Relaxed surfaces of AlCdSbTe (Pmn21)

Miller indices refer to the conventional cell with roughly a = 4.5 Å, b = 8.9 Å, c = 6.3 Å. A slab's termination, or an adsorbate's site, needn't be the most stable one. Unless it was free, the lattice is the bulk crystal's, which may come from another functional.

A (010) slab (4 Al, 4 Cd, 4 Sb and 4 Te atoms), relaxed in r2SCAN+rVV10:
16
Lattice="4.4291 0 0 0 6.3508 0 0 0 30.0096" pbc="T T F"
Te 0 1.338 7.023
Cd 2.215 2.856 7.819
Al 0 0.144 9.379
Sb 2.215 5.001 9.537
Sb 0 1.801 11.486
Al 2.215 3.302 11.591
Cd 0 0.056 13.632
Te 2.215 4.644 13.871
Te 0 1.469 16.139
Cd 2.215 3.231 16.377
Al 0 0.127 18.418
Sb 2.215 4.977 18.524
Sb 0 1.826 20.473
Al 2.215 3.319 20.631
Cd 0 6.031 22.19
Te 2.215 4.514 22.987

A (010) slab (6 Al, 6 Cd, 6 Sb and 6 Te atoms), relaxed in r2SCAN+rVV10 with the first 8 atoms held:
24
Lattice="4.4291 0 0 0 6.3508 0 0 0 38.9836" pbc="T T F"
Te 0 1.416 16.164
Cd 2.215 3.179 16.339
Al 0 0.056 18.444
Sb 2.215 4.92 18.489
Sb 0 1.745 20.495
Al 2.215 3.232 20.54
Cd 0 0.003 22.644
Te 2.215 4.591 22.82
Te 0 1.298 7.026
Cd 2.215 2.82 7.819
Al 0 0.102 9.38
Sb 2.215 4.961 9.536
Sb 0 1.758 11.488
Al 2.215 3.26 11.586
Cd 0 0.027 13.65
Te 2.215 4.609 13.86
Te 0 1.433 25.124
Cd 2.215 3.202 25.334
Al 0 0.085 27.397
Sb 2.215 4.933 27.495
Sb 0 1.785 29.447
Al 2.215 3.278 29.603
Cd 0 5.995 31.164
Te 2.215 4.473 31.958
